Relaxed structures: amorphous In59Al22Sn19 oxide

A learned potential made each cell by melting and quenching, and DFT then relaxed it at 0 K.

A cell of the glass, with its volume free (Al8In22O61Sn8), relaxed in r2SCAN+rVV10:
99
Lattice="10.7494 0 0 0 10.7494 0 0 0 10.7494" pbc="T T T"
O 3.313 1.314 0.12
O 9.572 8.873 0.071
Al 10.499 3.033 0.261
O 1.626 9.535 0.291
O 1.628 6.479 0.537
O 7.527 5.646 0.875
O 6.294 8.433 0.853
O 10.561 4.622 1.111
In 1.468 0.536 1.328
O 8.464 0.411 1.366
In 2.785 8.202 1.355
Sn 3.597 2.945 1.473
O 5.535 3.208 1.748
O 4.19 6.561 1.75
O 10.009 6.87 1.813
In 6.633 10.235 1.777
O 0.185 2.259 1.964
Sn 9.478 8.804 2.041
Al 0.918 5.749 2.091
Sn 8.939 5.028 2.178
In 6.23 6.919 2.173
O 2.311 4.42 2.585
O 8.252 3.098 2.702
O 10.736 10.314 2.678
O 2.776 1.563 2.768
Sn 9.375 1.336 2.962
O 1.702 7.198 3.016
O 7.697 8.661 3.041
O 5.275 0.082 3.115
O 2.68 9.61 3.089
O 7.385 5.611 3.381
Sn 6.458 3.516 3.544
Al 3.633 0.244 3.649
O 10.583 5.064 3.621
In 3.464 6.184 3.74
In 1.149 3.195 3.918
O 8.084 0.262 4.109
O 9.921 8.421 4.127
O 4.957 4.716 4.16
O 5.16 7.435 4.323
Sn 1.125 9.002 4.31
O 10.274 2.096 4.579
O 5.308 2.344 4.736
Al 8.348 9.167 4.823
In 6.149 0.508 5.058
O 2.706 2.594 5.228
In 10.202 6.391 5.207
In 6.517 5.994 5.287
O 7.373 3.979 5.366
O 1.134 10.676 5.398
O 3.931 10.676 5.417
Al 4.068 3.732 5.465
O 2.979 5.267 5.552
O 1.162 7.486 5.582
O 8.329 7.095 5.813
O 6.774 9.372 5.821
In 4.857 8.604 6.195
O 9.16 9.94 6.277
In 10.069 1.083 6.418
Sn 2.451 0.983 6.542
Al 2.102 6.316 6.732
O 0.453 5.408 6.766
O 5.095 4.023 6.918
O 3.124 7.877 6.892
O 6.81 0.947 7.026
O 5.758 6.76 7.104
Sn 6.992 3.039 7.151
O 0.904 2.154 7.25
O 8.971 2.651 7.321
Al 7.805 10.147 7.421
O 3.612 1.977 7.89
Al 4.784 5.468 7.903
In 7.946 6.837 7.901
In 10.121 4.213 8.036
O 7.523 4.771 8.057
O 3.039 5.682 8.205
O 4.669 9.833 8.226
O 1.82 10.722 8.281
O 7.391 8.728 8.444
O 8.969 0.163 8.635
O 0.667 8.195 8.75
In 2.661 8.869 8.651
O 9.395 5.983 9.095
In 4.834 1.039 9.234
In 1.972 2.313 9.207
O 6.43 2.522 9.171
In 0.013 10.098 9.448
O 0.587 3.779 9.61
O 5.383 5.569 9.574
In 5.735 8.744 9.692
In 8.015 1.222 10.119
In 7.043 4.368 10.113
O 3.8 7.977 10.173
In 3.416 5.833 10.343
In 10.612 7.037 10.294
O 0.332 1.305 10.389
O 6.224 0.079 10.467
O 8.755 3.073 10.609
O 3.132 3.827 10.554

A cell of the glass, with its volume free (Al8In22O59Sn7), relaxed in r2SCAN+rVV10:
96
Lattice="10.6893 0 0 0 10.6893 0 0 0 10.6893" pbc="T T T"
Al 6.608 4.784 0.168
In 10.448 5.79 0.438
Sn 0.723 9.348 0.442
In 3.663 10.008 0.377
O 7.573 3.243 0.471
In 0.82 2.309 0.634
O 10.362 0.434 0.708
O 7.622 0.244 0.8
Sn 6.226 1.75 0.863
In 3.467 4.893 0.941
O 10.221 7.971 1.241
O 4.595 3.018 1.302
O 1.415 4.784 1.531
O 4.969 0.297 1.602
O 7.119 7.995 1.701
O 6.595 4.963 1.962
O 2.084 9.847 1.956
O 9.971 2.83 2.247
O 9.3 5.687 2.202
In 9.086 0.801 2.43
O 1.949 2.053 2.441
Sn 8.22 3.903 2.432
O 3.924 6.006 2.541
O 7.256 1.952 2.721
In 6.27 9.873 2.834
In 5.919 6.609 2.947
Sn 8.952 7.714 2.856
In 4 2.458 3.236
In 0.773 3.935 3.403
O 4.919 8.418 3.383
O 8.308 9.69 3.408
Sn 1.806 0.296 3.589
O 10.585 0.209 3.762
O 5.275 0.549 4.233
Al 3.438 5.756 4.175
O 7.608 6.973 4.203
O 2.707 4.197 4.297
O 10.33 8.343 4.303
O 5.38 3.342 4.443
O 8.221 3.817 4.406
O 0.239 5.7 4.549
O 2.58 7.186 4.746
O 2.829 1.62 4.83
Al 3.876 8.422 4.76
In 6.877 1.96 4.873
O 2.852 9.824 4.899
O 5.032 6.008 4.982
Al 0.807 7.273 5.068
Al 9.555 9.98 5.065
O 8.612 0.946 5.179
O 0.265 3.111 5.391
In 9.434 4.842 5.693
Al 5.401 4.454 5.765
Sn 4.111 0.462 6.018
In 7.027 7.738 6.076
O 5.038 8.711 6.13
In 2.213 3.354 6.266
O 8.53 9.128 6.31
O 0.134 10.528 6.416
O 5.822 1.239 6.67
In 9.812 1.719 6.661
O 6.828 4.027 6.69
O 0.731 7.512 6.81
O 4.065 4.259 6.884
O 8.627 6.487 6.869
O 3.046 1.726 7.37
O 9.318 3.915 7.622
O 1.267 4.768 7.629
O 3.342 9.984 7.641
In 9.689 8.222 7.863
O 5.963 6.941 7.97
In 1.446 0.148 8.078
Al 1.401 6.471 8.07
Sn 4.411 8.381 8.097
O 0.581 2.089 8.185
In 6.683 2.32 8.163
In 7.744 5.235 8.235
O 3.119 6.87 8.194
O 8.459 1.35 8.327
Al 0.136 3.742 8.53
In 4.47 5.312 8.633
O 6.137 4.077 9.213
O 8.145 8.745 9.217
O 10.674 9.726 9.181
In 3.622 2.234 9.307
O 0.159 6.705 9.298
O 5.475 1.411 9.686
O 3.057 4.143 9.739
In 8.764 10.649 9.774
O 5.132 8.977 9.851
O 2.283 0.942 10.229
O 10.575 3.823 10.237
O 7.934 5.876 10.219
O 2.337 8.69 10.227
In 6.764 7.704 10.328
O 5.177 5.961 10.63

A cell of the glass, with its volume free (Al8In22O59Sn7), relaxed in r2SCAN+rVV10:
96
Lattice="10.6493 0 0 0 10.6493 0 0 0 10.6493" pbc="T T T"
O 5.773 7.961 0.031
O 4.424 0.436 0.116
Al 2.18 1.291 0.212
O 4.008 5.403 0.435
In 1.331 8.963 0.51
O 0.512 1.935 0.609
O 7.183 5.547 0.912
O 10.072 10.036 0.914
Al 8.57 9.061 0.985
O 7.349 10.327 1.031
In 5.916 3.982 1.149
O 3.041 2.511 1.208
In 0.07 4.007 1.198
O 0.51 7.13 1.198
Al 3.112 4.249 1.509
In 4.359 7.252 1.451
O 2.161 10.602 1.648
O 6.093 1.932 1.737
In 4.154 0.983 2.201
O 1.683 4.821 2.347
In 10.264 0.988 2.361
O 8.389 8.129 2.446
O 9.546 2.964 2.515
O 4.501 4.151 2.652
O 2.76 7.805 2.7
Sn 7.675 6.279 2.8
O 5.716 6.918 2.919
In 7.017 0.48 3.072
Sn 1.056 6.632 3.098
O 9.692 5.66 3.167
O 5.235 10.051 3.288
O 7.324 4.423 3.574
O 0.453 8.53 3.671
In 2.176 9.695 3.726
O 8.879 10.628 3.701
O 3.198 0.99 4.094
Al 9.241 3.946 4.069
O 0.648 0.813 4.191
In 9.199 8.535 4.415
In 5.404 4.263 4.55
O 6.16 1.745 4.623
O 7.55 7.267 4.743
In 5.492 8.02 4.674
In 1.907 2.548 4.846
O 0.342 3.868 4.772
O 8.757 2.384 4.892
O 1.45 6.278 5.034
O 3.493 3.76 5.322
O 3.592 8.987 5.252
In 4.761 0.35 5.402
O 5.089 6.125 5.617
Sn 9.87 0.939 5.673
O 8.952 4.765 5.754
Al 7.295 2.326 5.858
Al 0.013 5.395 5.85
O 6.296 9.663 5.905
In 3.061 5.556 6.235
O 9.331 9.702 6.156
O 9.853 7.047 6.316
O 6.248 3.534 6.553
In 7.745 6.215 6.565
O 0.955 1.632 6.697
Al 2.948 8.629 6.844
O 3.846 1.498 6.916
O 1.423 9.525 6.873
O 8.073 1.197 6.988
O 0.949 5.029 7.304
Sn 7.589 9.878 7.476
O 3.087 7.115 7.603
In 10.453 8.444 7.689
Sn 2.28 0.534 7.843
O 7.335 7.889 7.858
O 3.74 9.754 7.925
In 4.784 3.078 7.981
O 3.316 4.494 8.18
O 7.399 5.231 8.431
Sn 1.35 3.615 8.575
O 10.217 2.712 8.683
O 9.267 9.897 8.703
O 6.311 10.56 8.883
O 2.526 2.08 9.179
In 8.45 3.7 9.223
O 0.662 7.408 9.295
In 2.665 6.25 9.475
In 7.122 6.788 9.742
In 4.686 9.332 9.657
O 1.432 10.593 9.67
In 9.985 0.845 9.781
O 5.867 2.982 9.794
O 8.269 1.951 10.324
O 1.582 4.588 10.318
O 9.603 5.049 10.408
Sn 6.444 1.101 10.509
Al 10.187 6.692 10.457
O 8.803 7.768 10.456
O 3.119 8.085 10.488

A cell of the glass, with its volume free (Al8In22O59Sn7), relaxed in r2SCAN+rVV10:
96
Lattice="10.5408 0 0 0 10.5408 0 0 0 10.5408" pbc="T T T"
In 4.288 9.751 0.068
In 10.47 3.083 0.162
In 1.41 5.904 0.205
In 7.726 5.008 0.396
In 9.404 8.142 0.464
In 4.455 3.33 0.705
O 10.35 10.027 0.67
O 3.292 6.507 0.881
O 5.905 1.976 1.01
O 9.818 4.901 1.043
O 2.504 9.353 1.176
Sn 1.417 0.508 1.38
O 8.109 1.057 1.65
O 0.447 7.285 1.605
O 5.389 10.029 1.743
O 7.394 6.504 1.844
O 3.15 1.521 1.888
O 0.423 2.137 2.027
Sn 6.448 8.287 1.958
O 7.454 3.813 2.256
O 8.36 8.794 2.324
O 1.728 4.808 2.395
Al 6.968 2.144 2.499
O 4.481 4.438 2.542
Al 3.353 5.774 2.482
In 10.308 5.572 2.916
O 5.044 7.173 2.947
Sn 1.573 8.378 2.9
In 9.179 0.093 3.101
Sn 4.352 0.403 3.198
O 0.692 10.16 3.169
In 6.397 5.319 3.279
In 1.782 2.978 3.506
O 5.518 1.952 3.648
O 2.642 6.881 3.661
O 3.179 9.374 3.865
O 7.992 1.652 4.192
O 8.673 5.402 4.184
O 5.863 9.675 4.158
O 0.15 7.275 4.259
O 3.15 1.48 4.617
O 0.116 3.232 4.818
Sn 4.786 8.005 4.831
In 8.59 7.424 4.853
O 2.866 4.104 4.976
O 6.225 4.115 5.048
O 8.711 9.578 5.038
In 8.486 3.546 5.134
O 6.582 6.957 5.079
Sn 4.53 2.958 5.254
In 1.941 6.293 5.547
In 6.956 0.301 5.561
O 0.576 0.553 5.806
In 2.488 10.331 5.78
O 4.058 6.436 5.859
O 4.192 9.247 6.249
Al 0.27 2.211 6.262
O 1.529 8.343 6.339
O 5.446 1.548 6.504
In 10.179 9.364 6.523
In 5.938 5.487 6.652
O 9.117 2.253 6.804
O 0.726 5.411 7.031
O 8.974 7.591 7.025
O 8.105 4.705 7.071
O 4.529 3.816 7.237
O 6.524 9.701 7.267
O 1.467 2.586 7.508
O 3.182 0.475 7.705
Al 4.747 9.985 7.745
In 2.477 4.378 7.988
Sn 9.577 5.947 8.118
O 5.95 6.816 8.136
Al 5.195 2.271 8.2
Al 8.428 3.066 8.21
In 1.919 8.152 8.396
O 0.379 9.765 8.391
In 7.31 8.285 8.543
Al 2.35 1.62 8.703
O 6.834 2.602 8.748
O 2.893 6.239 8.734
O 3.841 8.756 8.888
O 5.331 0.466 9.189
O 9.259 4.256 9.24
O 3.752 2.576 9.317
O 0.327 7.111 9.366
O 9.217 1.743 9.515
Al 10.051 0.15 9.597
O 8.394 9.739 9.638
O 8.353 6.776 9.697
In 4.699 6.587 9.778
O 1.242 1.18 9.984
O 1.635 4.031 9.966
In 7.209 0.976 10.241
O 5.686 4.829 10.369
O 5.92 8.225 10.535
